Relaxed structures: Fm-3m ZrN(100) on Fd-3m C(100)

5 cells of ZrN(100) on 9 of C(100), with [031] along [011]; the film is strained by +4.2% and +4.2% in the plane and −1.4% along its normal. The learned potential PET-MAD placed the film on the substrate, for up to three pairs of terminations. DFT then relaxed up to 6 Å on each side of the interface, with the rest of the substrate held and the rest of the film rigid, and the same atoms of each slab alone.

The interface (144 C, 18 H, 30 N and 30 Zr atoms), relaxed in r2SCAN+rVV10:
222
Lattice="7.5494 0 0 0 7.5494 0 0 0 40.96" pbc="T T F"
H 2.271 1.26 6.549
H 4.787 1.26 6.549
H 7.304 1.26 6.549
H 2.271 3.776 6.549
H 4.787 3.776 6.549
H 7.304 3.776 6.549
H 2.271 6.293 6.549
H 4.787 6.293 6.549
H 7.304 6.293 6.549
H 1.154 1.255 7.314
H 3.671 1.255 7.314
H 6.187 1.255 7.314
H 1.154 3.772 7.314
H 3.671 3.772 7.314
H 6.187 3.772 7.314
H 1.154 6.288 7.314
H 3.671 6.288 7.314
H 6.187 6.288 7.314
C 0.148 1.259 7.566
C 2.665 1.259 7.566
C 5.181 1.259 7.566
C 0.148 3.775 7.566
C 2.665 3.775 7.566
C 5.181 3.775 7.566
C 0.148 6.292 7.566
C 2.665 6.292 7.566
C 5.181 6.292 7.566
C 2.511 0.001 8.401
C 5.028 0.001 8.401
C 7.544 0.001 8.401
C 2.511 2.517 8.401
C 5.028 2.517 8.401
C 7.544 2.517 8.401
C 2.511 5.034 8.401
C 5.028 5.034 8.401
C 7.544 5.034 8.401
C 1.256 0 9.3
C 3.773 0 9.3
C 6.289 0 9.3
C 1.256 2.517 9.3
C 3.773 2.517 9.3
C 6.289 2.517 9.3
C 1.256 5.033 9.3
C 3.773 5.033 9.3
C 6.289 5.033 9.3
C 1.259 1.258 10.183
C 3.775 1.258 10.183
C 6.292 1.258 10.183
C 1.259 3.775 10.183
C 3.775 3.775 10.183
C 6.292 3.775 10.183
C 1.259 6.291 10.183
C 3.775 6.291 10.183
C 6.292 6.291 10.183
C 0 1.258 11.071
C 2.516 1.258 11.071
C 5.033 1.258 11.071
C 0 3.774 11.071
C 2.516 3.774 11.071
C 5.033 3.774 11.071
C 0 6.291 11.071
C 2.516 6.291 11.071
C 5.033 6.291 11.071
C 0 0 11.957
C 2.517 0 11.957
C 5.033 0 11.957
C 0 2.517 11.957
C 2.517 2.517 11.957
C 5.033 2.517 11.957
C 0 5.033 11.957
C 2.517 5.033 11.957
C 5.033 5.033 11.957
C 1.258 0 12.847
C 3.775 0 12.847
C 6.291 0 12.847
C 1.258 2.517 12.847
C 3.775 2.517 12.847
C 6.291 2.517 12.847
C 1.258 5.033 12.847
C 3.775 5.033 12.847
C 6.291 5.033 12.847
C 1.258 1.258 13.737
C 3.775 1.258 13.737
C 6.291 1.258 13.737
C 1.258 3.775 13.737
C 3.775 3.775 13.737
C 6.291 3.775 13.737
C 1.258 6.291 13.737
C 3.775 6.291 13.737
C 6.291 6.291 13.737
C 0 1.258 14.626
C 2.517 1.258 14.626
C 5.033 1.258 14.626
C 0 3.775 14.626
C 2.517 3.775 14.626
C 5.033 3.775 14.626
C 0 6.291 14.626
C 2.517 6.291 14.626
C 5.033 6.291 14.626
C 0 0 15.516
C 2.517 0 15.516
C 5.033 0 15.516
C 0 2.517 15.516
C 2.517 2.517 15.516
C 5.033 2.517 15.516
C 0 5.033 15.516
C 2.517 5.033 15.516
C 5.033 5.033 15.516
C 1.258 0 16.406
C 3.775 0 16.406
C 6.291 0 16.406
C 1.258 2.517 16.406
C 3.775 2.517 16.406
C 6.291 2.517 16.406
C 1.258 5.033 16.406
C 3.775 5.033 16.406
C 6.291 5.033 16.406
C 1.258 1.257 17.323
C 3.761 1.258 17.279
C 6.297 1.257 17.28
C 1.26 3.776 17.324
C 3.766 3.775 17.284
C 6.301 3.776 17.28
C 1.257 6.29 17.319
C 3.771 6.292 17.281
C 6.298 6.292 17.279
C 5.025 1.258 18.108
C 5.039 3.781 18.111
C 5.035 6.306 18.121
C 2.52 1.25 18.229
C 7.545 1.261 18.226
C 2.519 3.771 18.231
C 7.548 3.769 18.231
C 2.53 6.29 18.216
C 7.54 6.289 18.227
C 5.039 2.509 18.934
C 5.028 0.022 18.971
C 5.05 5.053 18.951
C 2.527 2.506 19.148
C 7.52 2.511 19.145
C 2.543 5.037 19.131
C 7.503 5.034 19.136
C 2.558 7.534 19.13
C 7.511 7.544 19.119
C 3.851 2.51 19.944
C 6.189 2.517 19.927
C 3.858 5.058 19.949
C 3.879 0.022 19.968
C 6.191 0.028 19.951
C 6.198 5.061 19.969
C 1.231 2.475 20.112
C 1.292 5.003 20.081
C 1.31 7.514 20.063
C 4.32 3.781 20.54
C 5.772 3.788 20.702
C 4.194 1.297 20.815
C 5.883 1.309 20.794
C 1.052 6.262 20.826
C 4.212 6.312 20.764
C 5.863 6.324 20.777
C 1.298 1.174 20.942
C 1.239 3.73 20.91
Zr 7.38 0.045 22.397
Zr 2.811 1.328 22.691
Zr 5.996 2.829 22.799
Zr 1.314 4.582 22.812
Zr 4.678 5.943 22.901
N 3.755 3.635 23.106
N 2.154 6.812 23.128
N 5.211 0.445 23.229
N 0.463 2.181 23.215
N 6.691 4.988 23.215
N 2.904 1.406 25.224
Zr 0.658 2.11 25.238
Zr 3.631 3.64 25.17
N 1.415 4.415 25.233
Zr 2.152 6.707 25.22
Zr 5.162 0.639 25.259
N 5.897 2.857 25.282
Zr 6.748 5.172 25.279
N 4.417 5.894 25.273
N 7.457 7.412 25.314
N 5.174 0.625 27.555
Zr 2.909 1.38 27.555
N 0.644 2.135 27.555
Zr 5.929 2.89 27.555
N 3.664 3.645 27.555
Zr 1.399 4.4 27.555
N 6.684 5.155 27.555
Zr 4.419 5.91 27.555
N 2.154 6.665 27.555
Zr 7.439 7.42 27.555
Zr 5.174 0.625 29.813
N 2.909 1.38 29.813
Zr 0.644 2.135 29.813
N 5.929 2.89 29.813
Zr 3.664 3.645 29.813
N 1.399 4.4 29.813
Zr 6.684 5.155 29.813
N 4.419 5.91 29.813
Zr 2.154 6.665 29.813
N 7.439 7.42 29.813
N 5.174 0.624 32.099
Zr 2.908 1.379 32.062
N 0.644 2.134 32.099
Zr 5.928 2.889 32.062
N 3.664 3.644 32.099
Zr 1.398 4.398 32.062
N 6.684 5.154 32.099
Zr 4.418 5.908 32.062
N 2.154 6.664 32.099
Zr 7.438 7.418 32.062
Zr 5.174 0.624 34.215
Zr 0.644 2.134 34.215
Zr 3.664 3.644 34.215
Zr 6.683 5.154 34.215
Zr 2.154 6.664 34.215
N 2.91 1.38 34.376
N 5.93 2.89 34.376
N 1.4 4.399 34.376
N 4.42 5.909 34.376
N 7.44 7.419 34.376

The strained slab of Fm-3m ZrN(100) alone (30 N and 30 Zr atoms), relaxed in r2SCAN+rVV10:
60
Lattice="7.5494 0 0 0 7.5494 0 0 0 25.6" pbc="T T F"
N 5.278 0.781 7.136
N 0.748 2.29 7.136
N 3.768 3.8 7.136
N 6.788 5.31 7.136
N 2.258 6.82 7.136
Zr 7.542 0.026 7.271
Zr 3.013 1.536 7.271
Zr 6.032 3.045 7.271
Zr 1.503 4.555 7.271
Zr 4.522 6.065 7.271
N 7.542 0.026 9.373
Zr 5.277 0.781 9.444
N 3.013 1.536 9.373
Zr 0.748 2.291 9.444
N 6.032 3.045 9.373
Zr 3.768 3.8 9.444
N 1.503 4.555 9.373
Zr 6.787 5.31 9.444
N 4.522 6.065 9.373
Zr 2.258 6.82 9.444
Zr 7.542 0.026 11.671
N 5.277 0.781 11.671
Zr 3.013 1.536 11.671
N 0.748 2.291 11.671
Zr 6.032 3.046 11.671
N 3.768 3.8 11.671
Zr 1.503 4.556 11.671
N 6.787 5.31 11.671
Zr 4.522 6.065 11.671
N 2.258 6.82 11.671
N 7.542 0.026 13.929
Zr 5.277 0.781 13.929
N 3.013 1.536 13.929
Zr 0.748 2.291 13.929
N 6.032 3.046 13.929
Zr 3.768 3.8 13.929
N 1.503 4.556 13.929
Zr 6.787 5.31 13.929
N 4.522 6.065 13.929
Zr 2.258 6.82 13.929
Zr 7.541 0.024 16.177
N 5.277 0.78 16.214
Zr 3.012 1.534 16.177
N 0.748 2.289 16.214
Zr 6.031 3.044 16.177
N 3.767 3.799 16.214
Zr 1.502 4.554 16.177
N 6.787 5.309 16.214
Zr 4.521 6.064 16.177
N 2.258 6.819 16.214
Zr 5.277 0.78 18.33
Zr 0.747 2.29 18.33
Zr 3.767 3.799 18.33
Zr 6.787 5.309 18.33
Zr 2.257 6.819 18.33
N 7.543 0.025 18.491
N 3.014 1.535 18.491
N 6.034 3.045 18.491
N 1.504 4.555 18.491
N 4.524 6.065 18.491
